Relaxed structures from a DFT study of the coincidence interface of RuAl(110) with Al-terminated α-Al2O3(0001)

They can include metastable forms and reference structures, such as a clean host or a free molecule. Learned potentials proposed many of the starting structures, and made any amorphous part.

A slab (Al90O60Ru50), relaxed in r2SCAN with the first 200 atoms held:
200
Lattice="0 8.4365 0 -11.931 -4.2182 0 0 0 30.3763" pbc="T T F"
Ru -8.392 2.912 4.972
Al -6.902 5.022 4.995
Al -9.878 -3.414 5
Ru -11.367 -1.309 4.959
Ru -8.389 -1.306 4.96
Ru -5.403 -1.308 4.958
Al -9.881 0.8 4.988
Al -6.899 0.8 4.987
Al -3.908 0.801 4.988
Al -0.926 0.803 4.998
Ru -11.366 2.91 4.972
Ru -5.413 2.91 4.963
Ru -2.419 2.912 4.961
Al -3.914 5.019 4.984
Al -0.922 5.017 4.986
Ru -2.411 7.128 4.965
Al -6.899 -1.307 7.044
Al -3.904 -1.308 7.043
Al -3.921 2.912 7.042
Al -0.92 2.911 7.048
Ru -11.369 -3.42 7.087
Al -9.881 -1.309 7.056
Ru -11.367 0.804 7.078
Ru -8.39 0.803 7.073
Ru -5.403 0.802 7.071
Ru -2.419 0.803 7.082
Al -9.878 2.912 7.074
Al -6.901 2.911 7.065
Ru -8.388 5.018 7.087
Ru -5.406 5.022 7.075
Ru -2.419 5.019 7.068
Al -0.925 7.129 7.068
Ru -5.396 -1.307 9.135
Ru -2.427 2.905 9.132
Al -9.89 -3.419 9.191
Ru -11.37 -1.297 9.162
Ru -8.384 -1.306 9.151
Al -9.868 0.801 9.182
Al -6.901 0.804 9.163
Al -3.918 0.804 9.175
Al -0.908 0.799 9.194
Ru -11.37 2.898 9.184
Ru -8.387 2.908 9.183
Ru -5.406 2.915 9.156
Al -6.901 5.019 9.187
Al -3.907 5.021 9.162
Al -0.939 5.021 9.171
Ru -2.422 7.135 9.161
Al -9.862 -1.302 11.245
Al -6.87 -1.307 11.209
Al -0.972 2.919 11.216
Al -3.932 -1.295 11.273
Ru -11.342 0.784 11.319
Ru -8.399 0.789 11.33
Ru -5.428 0.813 11.264
Ru -2.418 0.795 11.273
Al -9.885 2.91 11.297
Al -6.905 2.916 11.287
Al -3.898 2.91 11.253
Ru -8.4 5.036 11.316
Ru -5.384 5.018 11.27
Ru -2.43 5.035 11.271
Al -0.91 7.129 11.286
Ru -11.363 -3.396 11.354
Ru -11.399 -1.358 13.338
Al -3.948 0.801 13.318
Al -6.855 4.978 13.329
Al -0.944 5.035 13.342
Ru -8.353 -1.324 13.369
Ru -5.471 -1.299 13.368
Al -6.877 0.838 13.412
Al -0.966 0.765 13.437
Ru -11.364 2.881 13.439
Ru -8.417 2.874 13.413
Ru -5.364 2.925 13.363
Ru -2.403 2.923 13.363
Al -3.913 5.04 13.434
Ru -2.429 7.133 13.359
Al -9.871 -3.456 13.465
Ru -9.907 0.675 13.575
Al -3.941 -1.327 15.356
Ru -9.878 -1.207 15.419
Al -0.905 2.835 15.417
Al -6.82 2.919 15.377
Ru -11.494 0.867 15.512
Ru -2.568 0.861 15.462
Al -3.913 3.03 15.471
Ru -8.241 5.06 15.509
Al -1.012 7.256 15.5
Al -6.936 -1.19 15.557
Ru -5.344 0.807 15.628
Ru -8.366 0.912 15.595
Al -9.867 2.962 15.551
Ru -2.293 5.041 15.588
Ru -5.508 5.072 15.566
Ru -11.328 -3.428 15.663
Al -9.539 -2.681 17.538
Al -3.876 5.413 17.458
Al -7.047 1.419 17.591
Al -2.247 1.637 17.661
Al -9.555 0.202 17.843
Al -1.026 4.589 17.75
Al -6.983 4.502 17.949
Al -4.665 0.119 17.96
Al -11.794 -4.163 18.062
O -1.401 2.924 18.613
O -3.884 7.026 18.642
O -8.784 -1.339 18.745
O -11.214 0.189 18.709
O -6.364 2.842 18.697
O -1.557 0.298 18.821
O -8.547 1.529 18.837
O -3.729 1.564 18.828
O -8.709 4.493 18.782
O -10.916 -2.697 18.882
O -6.326 0.245 18.857
O -11.032 2.904 18.876
O -4.086 4.452 18.897
O -6.264 5.825 18.902
O -1.373 5.869 18.901
Al -7.143 -1.247 19.642
Al -9.425 2.98 19.626
Al -4.722 2.966 19.621
Al -2.317 7.163 19.646
Al -11.828 -1.277 19.681
Al -11.835 1.623 20.023
Al -4.79 5.728 20.085
Al -9.491 -2.683 20.19
Al -7.123 1.531 20.202
Al -2.358 1.506 20.27
O -0.662 4.241 20.94
O -7.861 -2.542 21.007
O -10.406 -1.256 20.98
O -5.642 -1.255 20.97
O -7.852 0.016 20.975
O -3.098 0.004 20.956
O -10.208 1.656 20.963
O -5.446 1.664 20.952
O -0.681 1.672 20.972
O -8.013 2.966 20.965
O -3.239 2.953 20.964
O -5.486 4.214 20.987
O -10.197 4.254 21.013
O -3.098 5.905 20.959
O -0.868 7.215 20.986
Al -11.871 -4.071 21.83
Al -4.745 0.132 21.825
Al -9.51 0.163 21.821
Al -7.114 4.374 21.833
Al -2.328 4.399 21.752
Al -7.11 -1.278 22.273
Al -11.886 -1.248 22.278
Al -9.5 2.944 22.265
Al -4.724 2.957 22.265
Al -2.333 7.155 22.262
O -11.149 -2.758 23.144
O -10.974 0.139 23.143
O -6.208 0.134 23.138
O -1.44 0.141 23.14
O -3.987 1.449 23.127
O -8.754 1.455 23.141
O -1.584 3.053 23.147
O -3.819 4.355 23.124
O -6.374 5.668 23.147
O -1.596 5.667 23.121
O -8.743 -1.16 23.169
O -3.97 -1.159 23.157
O -6.356 3.045 23.168
O -11.128 3.058 23.162
O -8.586 4.342 23.155
Al -11.895 1.552 24.148
Al -4.733 5.765 24.145
Al -9.509 -2.667 24.16
Al -7.121 1.551 24.162
Al -2.35 1.551 24.151
Al -11.901 -4.077 24.431
Al -9.509 0.137 24.43
Al -4.736 0.136 24.425
Al -7.125 4.353 24.437
Al -2.352 4.354 24.39
O -7.992 -2.73 25.28
O -10.223 -1.302 25.277
O -5.446 -1.306 25.267
O -7.919 0.238 25.284
O -3.149 0.24 25.28
O -10.378 1.491 25.27
O -5.6 1.487 25.272
O -0.836 1.492 25.276
O -7.832 2.911 25.284
O -3.06 2.915 25.254
O -10.311 4.459 25.283
O -5.533 4.457 25.281
O -0.768 4.459 25.264
O -3.216 5.703 25.254
O -0.678 7.131 25.265
Al -11.916 -1.261 25.383
Al -7.137 -1.267 25.383
Al -9.525 2.955 25.377
Al -4.75 2.953 25.376
Al -2.37 7.169 25.374

A slab (Al90O60Ru50), relaxed in r2SCAN with the first 2 atoms held:
200
Lattice="0 8.4365 0 -11.931 -4.2182 0 0 0 43.5897" pbc="T T F"
O -1.665 2.932 12.178
Ru -8.388 4.973 26.484
Al -9.549 0.02 7.773
Al -4.778 0.019 7.772
Al -0.005 0.02 7.773
Al -7.163 4.238 7.774
Al -2.391 4.238 7.771
O -11.079 -2.735 7.864
O -8.767 -1.486 7.856
O -11.242 0.062 7.864
O -6.471 0.062 7.866
O -1.698 0.062 7.865
O -8.693 1.483 7.865
O -3.921 1.483 7.863
O -11.153 2.733 7.856
O -6.381 2.732 7.856
O -1.609 2.732 7.854
O -8.856 4.28 7.867
O -4.084 4.28 7.865
O -6.308 5.701 7.865
O -1.535 5.702 7.863
O -3.995 6.951 7.855
Al -7.177 -1.383 8.698
Al -9.563 2.835 8.698
Al -4.79 2.835 8.696
Al -0.018 2.835 8.695
Al -2.404 7.054 8.697
Al -9.566 -2.795 8.99
Al -7.18 1.423 8.99
Al -2.408 1.423 8.988
Al -4.794 5.642 8.989
Al -0.021 5.641 8.989
O -7.925 -2.703 9.992
O -10.479 -1.373 9.991
O -5.707 -1.374 9.992
O -7.952 -0.086 9.98
O -3.179 -0.086 9.978
O -10.311 1.515 9.992
O -5.539 1.515 9.991
O -0.766 1.515 9.989
O -8.093 2.845 9.993
O -3.322 2.845 9.989
O -10.337 4.132 9.979
O -5.566 4.132 9.979
O -0.793 4.133 9.976
O -3.153 5.734 9.991
O -0.934 7.063 9.991
Al -9.581 0.026 10.887
Al -4.808 0.026 10.887
Al -0.036 0.026 10.886
Al -7.195 4.245 10.887
Al -2.423 4.243 10.883
Al -7.19 -1.399 11.284
Al -9.576 2.818 11.284
Al -4.805 2.819 11.282
Al -0.031 2.819 11.28
Al -2.418 7.037 11.283
O -11.232 -2.888 12.178
O -8.82 -1.287 12.191
O -4.047 -1.288 12.19
O -11.064 -0.001 12.178
O -6.292 0 12.178
O -1.519 0 12.176
O -8.846 1.329 12.178
O -4.074 1.329 12.176
O -11.205 2.931 12.19
O -6.433 2.931 12.191
O -8.678 4.218 12.178
O -3.907 4.219 12.176
O -6.46 5.548 12.178
O -1.687 5.547 12.176
Al -9.591 -2.796 13.181
Al -7.205 1.421 13.181
Al -2.432 1.422 13.176
Al -4.819 5.64 13.18
Al -0.046 5.639 13.179
Al -9.594 0.009 13.473
Al -4.822 0.009 13.472
Al -0.05 0.01 13.471
Al -7.208 4.228 13.473
Al -2.436 4.229 13.468
O -10.299 -1.436 14.305
O -5.528 -1.435 14.304
O -8.003 0.112 14.315
O -3.23 0.113 14.312
O -10.464 1.361 14.305
O -5.69 1.362 14.305
O -0.919 1.363 14.301
O -7.915 2.783 14.304
O -3.141 2.783 14.299
O -10.39 4.33 14.314
O -5.617 4.33 14.314
O -0.845 4.329 14.31
O -8.077 5.58 14.306
O -3.304 5.58 14.303
O -0.756 7.001 14.303
Al -7.221 -1.394 14.401
Al -9.608 2.825 14.4
Al -4.834 2.825 14.397
Al -0.061 2.825 14.397
Al -2.449 7.043 14.399
Al -9.875 -3.458 24.399
Ru -11.364 -1.352 24.371
Ru -8.384 -1.352 24.369
Ru -5.401 -1.352 24.371
Al -9.874 0.755 24.406
Al -6.898 0.756 24.406
Al -3.91 0.758 24.396
Al -0.918 0.76 24.398
Ru -11.361 2.868 24.384
Ru -8.387 2.868 24.384
Ru -5.411 2.869 24.374
Ru -2.415 2.866 24.37
Al -6.899 4.979 24.397
Al -3.905 4.976 24.393
Al -0.918 4.974 24.405
Ru -2.405 7.086 24.373
Ru -11.363 -3.463 26.488
Al -9.875 -1.35 26.469
Al -6.899 -1.352 26.461
Al -3.897 -1.353 26.452
Ru -11.364 0.758 26.492
Ru -8.385 0.76 26.492
Ru -5.4 0.755 26.484
Ru -2.415 0.757 26.48
Al -9.876 2.864 26.489
Al -6.896 2.866 26.48
Al -3.915 2.865 26.453
Al -0.92 2.865 26.462
Ru -5.4 4.975 26.476
Ru -2.415 4.973 26.483
Al -0.921 7.084 26.481
Ru -5.385 -1.352 28.546
Al -9.881 -3.46 28.6
Ru -11.369 -1.357 28.572
Ru -8.385 -1.358 28.571
Al -9.876 0.76 28.598
Al -6.903 0.759 28.582
Al -3.901 0.755 28.578
Al -0.92 0.754 28.583
Ru -11.367 2.871 28.599
Ru -8.385 2.877 28.598
Ru -5.394 2.863 28.574
Ru -2.426 2.864 28.552
Al -6.892 4.975 28.566
Al -3.905 4.974 28.574
Al -0.92 4.976 28.587
Ru -2.418 7.082 28.575
Al -6.844 -1.358 30.615
Al -0.964 2.859 30.638
Al -3.922 -1.356 30.686
Al -9.885 -1.349 30.665
Ru -11.385 0.741 30.724
Ru -8.37 0.744 30.721
Ru -2.408 0.743 30.681
Ru -5.398 0.765 30.674
Al -9.881 2.865 30.712
Al -6.902 2.866 30.694
Al -3.892 2.86 30.686
Ru -8.407 4.995 30.733
Ru -5.403 4.961 30.665
Ru -2.419 4.981 30.684
Al -0.916 7.087 30.711
Ru -11.348 -3.444 30.757
Ru -8.32 -1.301 32.75
Al -9.886 0.795 32.74
Ru -5.439 -1.365 32.79
Ru -11.407 -1.343 32.796
Al -3.92 0.748 32.757
Al -0.961 0.734 32.812
Al -6.818 0.793 32.816
Ru -8.386 2.891 32.834
Ru -5.386 2.869 32.78
Ru -2.388 2.856 32.798
Al -6.867 4.957 32.752
Al -3.911 4.968 32.77
Al -0.976 5.005 32.833
Ru -2.441 7.079 32.793
Ru -11.352 2.905 32.852
Ru -9.814 -3.349 32.984
Ru -9.824 -1.436 34.777
Al -6.924 -1.368 34.91
Ru -11.295 0.689 34.876
Ru -8.448 0.725 34.851
Ru -5.347 0.705 34.95
Ru -2.491 0.739 34.934
Al -6.813 2.777 34.871
Al -0.935 2.834 34.892
Al -3.94 2.855 34.908
Ru -2.484 4.931 34.95
Ru -5.436 4.96 34.858
Al -3.916 7.033 34.917
Al -0.995 7.015 34.851
Ru -11.434 -3.549 35.001
Al -9.87 2.837 34.964
Ru -8.236 4.853 34.976
Al -9.807 -3.066 36.724
Al -6.953 0.746 36.726
Al -0.879 4.962 36.724
Al -1.087 0.644 36.822

A slab (Al90O60Ru50, net moment 2 μB), relaxed in r2SCAN with the first 2 atoms held:
200
Lattice="0 8.4365 0 -11.931 -4.2182 0 0 0 43.5897" pbc="T T F"
O -1.665 2.932 12.178
Ru -8.388 4.973 26.484
O -8.771 -1.485 7.844
Al -9.553 0.021 7.76
Al -4.781 0.021 7.762
Al -0.009 0.021 7.762
O -11.158 2.734 7.845
O -6.385 2.734 7.844
O -1.613 2.734 7.844
Al -7.167 4.239 7.759
Al -2.395 4.239 7.761
O -3.999 6.952 7.845
O -11.084 -2.734 7.854
O -11.247 0.063 7.854
O -6.475 0.063 7.855
O -1.702 0.063 7.855
O -8.698 1.484 7.853
O -3.926 1.484 7.854
O -8.861 4.281 7.854
O -4.088 4.281 7.855
O -6.312 5.703 7.854
O -1.539 5.703 7.853
Al -7.181 -1.382 8.686
Al -9.567 2.836 8.686
Al -4.795 2.836 8.686
Al -0.022 2.836 8.686
Al -2.408 7.055 8.686
Al -9.57 -2.794 8.978
Al -7.184 1.424 8.978
Al -2.412 1.424 8.978
Al -4.798 5.642 8.978
Al -0.025 5.642 8.978
O -7.929 -2.702 9.981
O -10.483 -1.372 9.981
O -5.711 -1.372 9.981
O -7.956 -0.085 9.968
O -3.184 -0.085 9.968
O -10.315 1.517 9.981
O -5.543 1.517 9.98
O -0.771 1.516 9.98
O -8.097 2.846 9.981
O -3.325 2.846 9.981
O -10.342 4.133 9.968
O -5.569 4.133 9.968
O -0.797 4.133 9.968
O -3.157 5.735 9.981
O -0.939 7.064 9.981
Al -9.585 0.027 10.875
Al -4.813 0.027 10.875
Al -0.04 0.027 10.875
Al -7.199 4.245 10.875
Al -2.426 4.245 10.875
Al -7.194 -1.399 11.272
Al -9.58 2.819 11.271
Al -4.808 2.82 11.272
Al -0.036 2.82 11.272
Al -2.422 7.038 11.272
O -11.236 -2.888 12.166
O -8.824 -1.287 12.179
O -4.051 -1.287 12.179
O -11.068 0.001 12.166
O -6.296 0.001 12.166
O -1.523 0.001 12.166
O -8.85 1.33 12.166
O -4.078 1.33 12.166
O -11.21 2.931 12.179
O -6.437 2.931 12.179
O -8.682 4.219 12.166
O -3.91 4.219 12.166
O -6.464 5.548 12.166
O -1.691 5.548 12.166
Al -9.595 -2.796 13.169
Al -7.209 1.422 13.168
Al -2.437 1.422 13.168
Al -4.823 5.641 13.169
Al -0.05 5.641 13.168
Al -9.598 0.01 13.461
Al -4.826 0.01 13.461
Al -0.054 0.01 13.461
Al -7.212 4.228 13.461
Al -2.44 4.228 13.461
O -8.081 -2.856 14.293
O -10.305 -1.435 14.292
O -5.532 -1.435 14.292
O -8.008 0.113 14.302
O -3.235 0.113 14.302
O -10.468 1.362 14.293
O -5.695 1.362 14.293
O -0.923 1.362 14.293
O -7.918 2.783 14.292
O -3.146 2.784 14.292
O -10.394 4.331 14.302
O -5.621 4.331 14.302
O -0.849 4.331 14.302
O -3.309 5.581 14.293
O -0.76 7.002 14.292
Al -7.226 -1.393 14.387
Al -9.612 2.826 14.385
Al -4.839 2.826 14.387
Al -0.067 2.826 14.387
Al -2.453 7.044 14.386
Al -9.874 -3.457 24.399
Ru -11.364 -1.352 24.374
Ru -8.383 -1.352 24.372
Ru -5.4 -1.353 24.373
Al -9.873 0.754 24.407
Al -6.896 0.755 24.407
Al -3.909 0.758 24.397
Al -0.917 0.759 24.399
Ru -11.359 2.868 24.386
Ru -8.386 2.867 24.385
Ru -5.411 2.868 24.374
Ru -2.413 2.865 24.372
Al -6.898 4.978 24.397
Al -3.904 4.976 24.394
Al -0.918 4.974 24.406
Ru -2.404 7.086 24.374
Ru -11.362 -3.463 26.488
Al -6.898 -1.353 26.466
Al -3.897 -1.353 26.456
Al -9.874 -1.35 26.475
Ru -11.363 0.759 26.493
Ru -8.384 0.76 26.492
Ru -5.399 0.755 26.485
Ru -2.415 0.757 26.48
Al -9.875 2.864 26.495
Al -6.895 2.866 26.484
Al -3.914 2.865 26.457
Al -0.918 2.865 26.468
Ru -5.399 4.975 26.476
Ru -2.414 4.973 26.483
Al -0.92 7.083 26.485
Al -9.88 -3.461 28.6
Ru -11.367 -1.357 28.578
Ru -8.384 -1.359 28.576
Ru -5.385 -1.352 28.551
Al -9.875 0.76 28.599
Al -6.901 0.758 28.583
Al -3.9 0.754 28.58
Al -0.923 0.755 28.581
Ru -11.367 2.871 28.603
Ru -8.383 2.877 28.601
Ru -5.393 2.863 28.577
Ru -2.426 2.864 28.556
Al -6.889 4.975 28.565
Al -3.905 4.974 28.575
Al -0.918 4.975 28.587
Ru -2.417 7.081 28.578
Al -6.846 -1.357 30.625
Al -0.964 2.86 30.642
Al -3.92 -1.356 30.688
Al -9.881 -1.345 30.674
Ru -11.384 0.743 30.724
Ru -8.367 0.746 30.721
Ru -2.405 0.743 30.685
Ru -5.397 0.764 30.676
Al -9.879 2.865 30.715
Al -6.898 2.865 30.696
Al -3.892 2.859 30.69
Ru -8.403 4.992 30.731
Ru -5.403 4.961 30.667
Ru -2.418 4.98 30.685
Al -0.915 7.086 30.714
Ru -11.352 -3.445 30.755
Al -9.881 0.791 32.74
Ru -5.431 -1.368 32.793
Ru -11.407 -1.34 32.801
Ru -8.323 -1.308 32.768
Al -3.918 0.747 32.76
Al -0.96 0.734 32.823
Al -6.817 0.785 32.819
Ru -8.381 2.885 32.836
Ru -5.386 2.867 32.785
Ru -2.39 2.852 32.803
Al -6.864 4.958 32.756
Al -3.91 4.965 32.771
Al -0.98 5 32.833
Ru -2.439 7.078 32.795
Ru -9.83 -3.371 32.949
Ru -11.354 2.896 32.858
Ru -9.834 -1.439 34.785
Al -6.904 -1.37 34.915
Ru -11.297 0.689 34.879
Ru -8.444 0.713 34.857
Ru -2.494 0.735 34.942
Al -6.818 2.778 34.88
Al -0.939 2.828 34.898
Al -3.938 2.852 34.915
Ru -5.427 4.955 34.861
Al -3.915 7.03 34.921
Al -0.999 7.013 34.858
Ru -11.43 -3.557 35.012
Ru -5.341 0.707 34.952
Al -9.856 2.831 34.963
Ru -8.23 4.869 34.966
Ru -2.485 4.928 34.951
Al -9.797 -3.151 36.737
Al -6.948 0.74 36.728
Al -0.882 4.953 36.727
Al -1.085 0.651 36.827

A slab (Al90O60Ru50), relaxed in r2SCAN with the first 2 atoms held:
200
Lattice="0 8.4365 0 -11.931 -4.2182 0 0 0 41.6463" pbc="T T F"
O -1.665 2.932 14.27
Ru -8.388 4.973 28.575
Al -0.954 2.724 6.367
Al -6.975 2.784 6.414
Al -4.04 7.002 6.402
Al -7.165 -1.387 6.645
Ru -2.599 0.786 6.557
Al -4.108 2.841 6.559
Ru -11.512 0.593 6.73
Ru -5.573 4.949 6.726
Ru -2.464 4.872 6.679
Al -1.115 7.046 6.68
Ru -10.065 -1.406 6.764
Ru -5.532 0.615 6.769
Ru -8.538 0.747 6.787
Al -10.035 2.797 6.809
Ru -8.408 4.866 6.784
Ru -11.488 -3.605 6.925
Al -3.959 5.316 8.6
Al -7.147 1.309 8.724
Al -9.556 -2.768 8.788
Al -2.253 1.491 8.75
Al -0.989 4.5 8.799
Al -9.647 0.1 9.028
Al -4.744 0.038 9.053
Al -7.049 4.419 9.052
Al -11.843 4.183 9.273
O -1.41 2.826 9.641
O -3.933 6.938 9.703
O -6.425 2.744 9.78
O -8.831 -1.422 9.914
O -11.249 0.09 9.933
O -3.78 1.461 9.906
O -6.396 0.14 9.983
O -1.619 0.191 9.974
O -8.609 1.431 9.987
O -11.081 2.796 10.034
O -4.15 4.35 10.035
O -8.765 4.4 9.997
O -6.331 5.722 10.042
O -1.421 5.76 9.974
O -10.964 -2.8 10.066
Al -4.787 2.848 10.726
Al -11.911 -1.38 10.824
Al -7.198 -1.353 10.794
Al -9.481 2.876 10.798
Al -2.387 7.027 10.755
Al -11.899 1.496 11.155
Al -4.877 5.593 11.234
Al -7.196 1.411 11.346
Al -9.56 -2.801 11.396
Al -2.439 1.365 11.396
O -5.71 -1.374 12.103
O -7.919 -0.097 12.125
O -3.181 -0.126 12.073
O -10.275 1.545 12.122
O -5.513 1.545 12.069
O -0.761 1.556 12.099
O -8.077 2.844 12.12
O -3.312 2.825 12.074
O -5.562 4.089 12.12
O -0.747 4.123 12.071
O -3.17 5.783 12.07
O -0.944 7.088 12.109
O -7.924 -2.654 12.174
O -10.48 -1.373 12.151
O -10.272 4.134 12.183
Al -2.405 4.27 12.88
Al -9.581 0.049 12.976
Al -4.815 0.011 12.957
Al -0.024 0.022 12.975
Al -7.183 4.251 12.986
Al -7.184 -1.397 13.428
Al -9.577 2.822 13.428
Al -4.799 2.832 13.392
Al -0.027 2.852 13.424
Al -2.409 7.028 13.389
O -4.059 1.324 14.247
O -3.892 4.234 14.243
O -1.672 5.544 14.25
O -11.226 -2.88 14.29
O -8.817 -1.277 14.321
O -4.046 -1.283 14.282
O -11.05 0.024 14.292
O -6.279 0.017 14.274
O -1.516 0.019 14.264
O -8.827 1.334 14.295
O -11.211 2.936 14.309
O -6.428 2.924 14.305
O -8.658 4.223 14.307
O -6.442 5.545 14.291
Al -9.584 -2.786 15.312
Al -7.193 1.431 15.307
Al -2.424 1.428 15.277
Al -4.807 5.642 15.279
Al -0.039 5.649 15.29
Al -2.427 4.231 15.515
Al -9.583 0.017 15.585
Al -4.81 0.013 15.555
Al -0.043 0.018 15.573
Al -7.198 4.232 15.586
O -8.063 -2.849 16.43
O -10.3 -1.424 16.427
O -5.518 -1.427 16.402
O -7.989 0.117 16.434
O -3.224 0.117 16.405
O -10.453 1.373 16.421
O -5.669 1.365 16.407
O -0.914 1.371 16.408
O -7.904 2.79 16.432
O -3.135 2.793 16.377
O -10.385 4.335 16.43
O -5.602 4.334 16.421
O -0.846 4.334 16.397
O -3.291 5.58 16.382
O -0.759 7.01 16.404
Al -4.822 2.831 16.532
Al -0.062 2.834 16.542
Al -2.449 7.046 16.526
Al -7.207 -1.387 16.554
Al -9.597 2.834 16.553
Al -9.878 -3.466 26.488
Ru -11.369 -1.358 26.46
Ru -8.387 -1.357 26.462
Ru -5.407 -1.359 26.463
Al -9.878 0.752 26.489
Al -6.896 0.752 26.49
Al -3.918 0.752 26.48
Al -0.924 0.752 26.483
Ru -11.369 2.861 26.462
Ru -8.387 2.862 26.46
Ru -5.406 2.863 26.463
Ru -2.418 2.859 26.462
Al -6.901 4.97 26.484
Al -3.907 4.97 26.481
Al -0.929 4.97 26.49
Ru -2.419 7.081 26.463
Ru -11.368 -3.466 28.574
Al -9.879 -1.355 28.56
Al -6.895 -1.356 28.558
Al -3.913 -1.357 28.555
Ru -11.372 0.752 28.574
Ru -8.384 0.752 28.574
Ru -5.401 0.752 28.576
Ru -2.425 0.752 28.564
Al -9.877 2.86 28.56
Al -6.896 2.861 28.556
Al -3.912 2.861 28.555
Al -0.929 2.862 28.556
Ru -5.4 4.97 28.565
Ru -2.424 4.97 28.576
Al -0.93 7.079 28.557
Al -0.952 0.751 30.642
Al -6.873 4.971 30.643
Al -9.878 -3.466 30.669
Ru -11.373 -1.371 30.67
Ru -8.383 -1.369 30.671
Ru -5.399 -1.353 30.665
Al -9.878 0.752 30.654
Al -6.896 0.752 30.667
Al -3.902 0.752 30.675
Ru -11.373 2.873 30.671
Ru -8.383 2.875 30.67
Ru -5.4 2.857 30.664
Ru -2.425 2.865 30.664
Al -3.923 4.97 30.675
Al -0.929 4.97 30.667
Ru -2.426 7.075 30.665
Ru -11.364 -3.466 32.798
Al -3.912 -1.357 32.784
Al -9.878 -1.339 32.757
Al -6.887 -1.346 32.765
Ru -11.372 0.751 32.759
Ru -8.384 0.753 32.759
Ru -5.392 0.752 32.762
Ru -2.386 0.752 32.776
Al -9.878 2.843 32.756
Al -6.887 2.85 32.765
Al -3.912 2.861 32.781
Al -0.938 2.872 32.764
Ru -8.393 4.97 32.799
Ru -5.439 4.97 32.777
Ru -2.432 4.97 32.762
Al -0.938 7.068 32.765
Ru -9.879 -3.467 34.832
Ru -11.359 -1.369 34.85
Al -9.878 0.751 34.832
Ru -8.401 -1.368 34.851
Ru -5.422 -1.373 34.87
Al -0.899 0.75 34.935
Al -6.883 0.75 34.852
Al -3.922 0.75 34.855
Ru -2.403 2.845 34.868
Ru -11.355 2.871 34.851
Ru -8.397 2.872 34.851
Ru -5.421 2.876 34.868
Al -6.926 4.971 34.935
Al -3.903 4.971 34.855
Al -0.941 4.971 34.852
Ru -2.403 7.093 34.87
